Relaxed surfaces of Ag3In2 (P-3m1)

Miller indices refer to the conventional cell with roughly a = 4.7 Å, c = 5.7 Å. A slab's termination, or an adsorbate's site, needn't be the most stable one. Unless it was free, the lattice is the bulk crystal's, which may come from another functional.

A (01-11) slab (15 Ag and 10 In atoms), relaxed in r2SCAN with the first 11 atoms held:
25
Lattice="4.6643 0 0 -2.3321 6.9999 0 0 0 29.6741" pbc="T T F"
Ag 2.332 2.331 11.538
In 0 3.884 12.09
Ag 2.332 5.527 12.577
Ag 0 1.466 13.798
In 2.332 3.109 14.286
Ag 0 4.662 14.837
In 2.332 6.215 15.388
Ag 2.332 0.858 15.876
Ag 2.332 3.797 17.097
In 0 5.44 17.585
Ag 2.332 6.993 18.136
Ag 0 0.543 8.054
In 0 5.954 8.119
In 2.332 2.127 8.376
Ag 0 3.356 9.249
Ag 2.332 5.001 9.656
In 0 0.881 10.892
Ag 0 6.435 11.086
Ag 0 2.889 18.588
In 2.332 1.443 18.782
Ag 2.332 4.323 20.018
Ag 0 5.968 20.425
In 0 0.197 21.298
Ag 2.332 1.781 21.62
In 0 3.37 21.555
